Relaxed structures: P-43m Cu3TaSe4(110) on F-43m AlSb(110)

2 cells of Cu3TaSe4(110) on 3 of AlSb(110), with [1-10] along [1-1-2]; the film is strained by −5.0% and −5.0% in the plane and +4.2% along its normal. The learned potential PET-MAD placed the film on the substrate, for up to three pairs of terminations. DFT then relaxed up to 6 Å on each side of the interface, with the rest of the substrate held and the rest of the film rigid, and the same atoms of each slab alone.

The interface (33 Al, 30 Cu, 33 Sb, 40 Se and 10 Ta atoms), relaxed in r2SCAN+rVV10:
146
Lattice="4.3594 6.1652 0 -8.7189 6.1652 0 0 0 57.6" pbc="T T F"
Sb -2.184 1.735 6.575
Sb -6.543 7.9 6.575
Sb -2.184 7.9 6.575
Al -0.007 0.486 7.385
Al -4.366 6.652 7.385
Al -0.007 6.652 7.385
Al -2.177 3.056 8.902
Al -6.537 9.221 8.902
Al -2.177 9.221 8.902
Sb -4.357 4.606 9.041
Sb 0.002 4.606 9.041
Sb -4.357 10.772 9.041
Al -0.001 0.021 11.201
Sb -2.178 1.57 11.155
Al -4.36 6.186 11.201
Al -0.001 6.186 11.201
Sb -6.538 7.736 11.155
Sb -2.178 7.736 11.155
Al -2.18 3.083 13.358
Al 2.18 3.083 13.358
Sb -4.359 4.624 13.358
Sb 0 4.624 13.358
Al -2.18 9.248 13.358
Sb -4.359 10.789 13.358
Al 0 0 15.537
Sb -2.18 1.541 15.537
Al -4.359 6.165 15.537
Al 0 6.165 15.537
Sb -6.539 7.707 15.537
Sb -2.18 7.707 15.537
Al -2.18 3.083 17.717
Al 2.18 3.083 17.717
Sb -4.359 4.624 17.717
Sb 0 4.624 17.717
Al -2.18 9.248 17.717
Sb -4.359 10.789 17.717
Al 0 0 19.897
Sb -2.18 1.541 19.897
Al -4.359 6.165 19.897
Al 0 6.165 19.897
Sb -6.539 7.707 19.897
Sb -2.18 7.707 19.897
Al -2.18 3.083 22.077
Al 2.18 3.083 22.077
Sb -4.359 4.624 22.077
Sb 0 4.624 22.077
Al -2.18 9.248 22.077
Sb -4.359 10.789 22.077
Al -4.335 6.155 24.237
Al 4.325 6.177 24.235
Sb -2.153 7.686 24.206
Sb -2.166 1.586 24.297
Al 0.037 6.154 24.279
Sb -6.548 7.683 24.257
Al -2.231 9.306 26.294
Sb -4.284 4.5 26.356
Sb -4.443 10.737 26.365
Sb 0.06 4.693 26.528
Al -6.59 9.152 26.487
Al -2.037 3.02 26.576
Al -4.33 6.571 27.922
Al 0 6.527 28.521
Sb -2.183 8.05 28.565
Al -4.365 12.162 28.58
Sb -6.661 7.668 28.721
Sb -1.983 1.63 28.908
Cu -4.462 7.878 29.993
Se -4.522 10.284 30.446
Se -1.108 5.422 30.452
Cu -0.755 3.076 30.704
Se -4.137 6.573 32.063
Se 2.453 6.548 32.345
Cu -1.787 6.916 32.349
Ta -3.612 8.956 32.323
Cu 2.855 4.227 32.442
Ta 0.395 5.309 32.396
Se 0.794 2.877 32.521
Se -1.245 9.289 32.479
Se -0.712 6.132 34.412
Cu -4.777 7.155 34.437
Se -4.751 9.54 34.419
Se -2.71 3.155 34.516
Cu -0.362 3.759 34.463
Se -6.995 6.302 34.501
Cu 1.551 6.937 34.541
Cu -2.394 10.046 34.46
Ta -1.561 2.409 36.536
Se 0.733 3.252 36.539
Cu -3.726 3.947 36.54
Ta -5.92 5.492 36.536
Se 2.774 6.133 36.537
Se -3.626 6.335 36.539
Cu -8.086 7.03 36.54
Se -1.585 9.215 36.537
Se -2.672 3.191 38.573
Cu -0.384 3.887 38.608
Se -7.032 6.274 38.573
Se -0.491 6.277 38.641
Cu -4.744 6.97 38.608
Cu 1.799 6.968 38.607
Se -4.85 9.359 38.641
Cu -2.56 10.051 38.607
Se 0.595 3.05 40.675
Ta 0.619 5.492 40.675
Se -3.765 6.133 40.675
Se 2.913 6.335 40.678
Cu -1.546 7.03 40.679
Ta -3.74 8.575 40.675
Se -1.447 9.417 40.678
Cu -5.906 10.112 40.679
Cu -0.381 3.886 42.745
Se -0.493 6.274 42.712
Cu -4.74 6.968 42.745
Cu 1.796 6.97 42.746
Se -4.852 9.356 42.712
Cu -2.564 10.053 42.746
Se -2.671 3.194 42.78
Se -7.03 6.277 42.78
Ta -1.561 2.409 44.814
Se 0.733 3.252 44.817
Cu -3.726 3.947 44.818
Ta -5.92 5.492 44.814
Se 2.774 6.133 44.814
Se -3.626 6.335 44.817
Cu -8.086 7.03 44.818
Se -1.585 9.215 44.814
Se -2.672 3.194 46.841
Cu -0.4 3.955 46.835
Se -7.032 6.276 46.841
Cu -4.759 7.038 46.835
Cu 1.879 6.956 46.924
Cu -2.481 10.039 46.924
Se -0.454 6.329 46.98
Se -4.814 9.411 46.98
Se 0.58 2.996 48.815
Se -3.779 6.079 48.815
Ta 0.642 5.491 49.001
Se 2.899 6.327 49.027
Cu -1.554 7.001 49.023
Ta -3.717 8.573 49.001
Se -1.46 9.41 49.027
Cu -5.913 10.084 49.023
Cu -0.827 3.885 50.437
Cu -5.187 6.968 50.437
Se -0.606 6.097 51.046
Se -4.965 9.18 51.046

The strained slab of P-43m Cu3TaSe4(110) alone (30 Cu, 40 Se and 10 Ta atoms), relaxed in r2SCAN+rVV10:
80
Lattice="4.3594 6.1652 0 -8.7189 6.1652 0 0 0 34.56" pbc="T T F"
Se -4.553 9.931 6.945
Se -1.352 5.058 7.222
Cu -5.959 8.207 7.871
Se 2.332 6.762 8.538
Cu -1.345 3.044 8.624
Se -4.332 6.46 8.79
Cu -1.93 6.724 8.839
Ta 0.38 5.309 8.894
Ta -3.659 8.818 8.911
Cu 3.095 4.543 8.971
Se -1.266 9.085 8.965
Se 0.991 2.925 9.21
Se -2.674 3.161 11.039
Se -0.607 6.151 10.964
Cu 1.666 6.939 10.968
Se -4.704 9.634 10.99
Cu -2.326 9.998 10.956
Cu -0.318 3.813 11.061
Se -6.988 6.277 11.065
Cu -4.792 7.21 11.07
Ta -1.537 2.392 13.081
Se 0.757 3.235 13.084
Cu -3.702 3.93 13.085
Ta -5.896 5.475 13.081
Se 2.798 6.116 13.081
Se -3.602 6.317 13.084
Cu -8.062 7.012 13.085
Se -1.561 9.198 13.081
Se -2.648 3.174 15.117
Se -7.008 6.256 15.117
Cu -0.36 3.87 15.152
Se -0.467 6.259 15.185
Cu -4.72 6.953 15.152
Cu 1.823 6.951 15.151
Se -4.826 9.342 15.185
Cu -2.536 10.034 15.151
Se 0.619 3.033 17.22
Ta 0.643 5.475 17.22
Se -3.741 6.115 17.22
Se 2.937 6.317 17.223
Cu -1.522 7.012 17.223
Ta -3.716 8.557 17.22
Se -1.423 9.4 17.223
Cu -5.882 10.095 17.223
Se -2.647 3.177 19.324
Cu -0.357 3.869 19.29
Se -7.006 6.259 19.324
Se -0.469 6.256 19.256
Cu -4.716 6.951 19.29
Cu 1.82 6.953 19.291
Se -4.828 9.339 19.256
Cu -2.54 10.035 19.291
Ta -1.537 2.392 21.358
Se 0.757 3.235 21.361
Cu -3.702 3.93 21.362
Ta -5.896 5.475 21.358
Se 2.798 6.116 21.358
Se -3.602 6.317 21.361
Cu -8.062 7.012 21.362
Se -1.561 9.198 21.358
Se -2.648 3.176 23.386
Cu -0.376 3.938 23.38
Se -7.008 6.259 23.386
Cu -4.736 7.021 23.38
Se -0.43 6.311 23.524
Cu 1.903 6.939 23.468
Se -4.79 9.394 23.524
Cu -2.457 10.021 23.468
Se 0.604 2.979 25.359
Se -3.755 6.061 25.359
Ta 0.666 5.474 25.546
Ta -3.693 8.556 25.546
Se 2.923 6.31 25.572
Cu -1.53 6.984 25.568
Se -1.436 9.393 25.572
Cu -5.889 10.066 25.568
Cu -0.803 3.868 26.981
Cu -5.163 6.951 26.981
Se -0.582 6.08 27.59
Se -4.941 9.163 27.59
